Relaxed crystal structures

Bi2HgS4 (Fd-3m), relaxed in r2SCAN:
{"group": "Fd-3m", "origin": 2, "cell": {"a": 11.502}, "sites": [["Bi", "16c", 0, 0, 0], ["Hg", "8b", 0.375, 0.375, 0.375], ["S", "32e", 0.2454, 0.2454, 0.2454]]}

Hg2GeS4 (I-4), relaxed in r2SCAN:
{"group": "I-4", "cell": {"a": 5.511, "c": 11.072}, "sites": [["Hg", "2a", 0, 0, 0], ["Ge", "2b", 0, 0, 0.5], ["Hg", "2c", 0, 0.5, 0.25], ["S", "8g", 0.305, 0.2504, 0.1257]]}

Ba2ZrS4 (Cmce), relaxed in r2SCAN:
{"group": "Cmce", "cell": {"a": 7.011, "b": 15.748, "c": 7.127}, "sites": [["Zr", "4a", 0, 0, 0], ["Ba", "8f", 0, 0.3583, 0.0134], ["S", "8e", 0.25, 0.0096, 0.25], ["S", "8f", 0, 0.1632, -0.03]]}

Hg2GeS4 (I-42m), relaxed in r2SCAN:
{"group": "I-42m", "cell": {"a": 5.917, "c": 10.173}, "sites": [["Ge", "2a", 0, 0, 0], ["Hg", "4d", 0, 0.5, 0.25], ["S", "8i", 0.2334, 0.2334, 0.1049]]}

Hg2GeS4 (P-42m), relaxed in r2SCAN:
{"group": "P-42m", "cell": {"a": 5.844, "c": 5.101}, "sites": [["Ge", "1a", 0, 0, 0], ["Hg", "2f", 0.5, 0, 0.5], ["S", "4n", 0.2398, 0.2398, 0.202]]}

Hg2GeS4 (Pmn21), relaxed in r2SCAN:
{"group": "Pmn2_1", "cell": {"a": 8.173, "b": 6.668, "c": 6.397}, "sites": [["Hg", "4b", 0.2568, 0.2996, 0.985], ["Ge", "2a", 0, 0.1839, 0.4786], ["S", "2a", 0, 0.1408, 0.8232], ["S", "2a", 0, 0.8829, 0.3233], ["S", "4b", 0.2363, 0.3212, 0.3834]]}
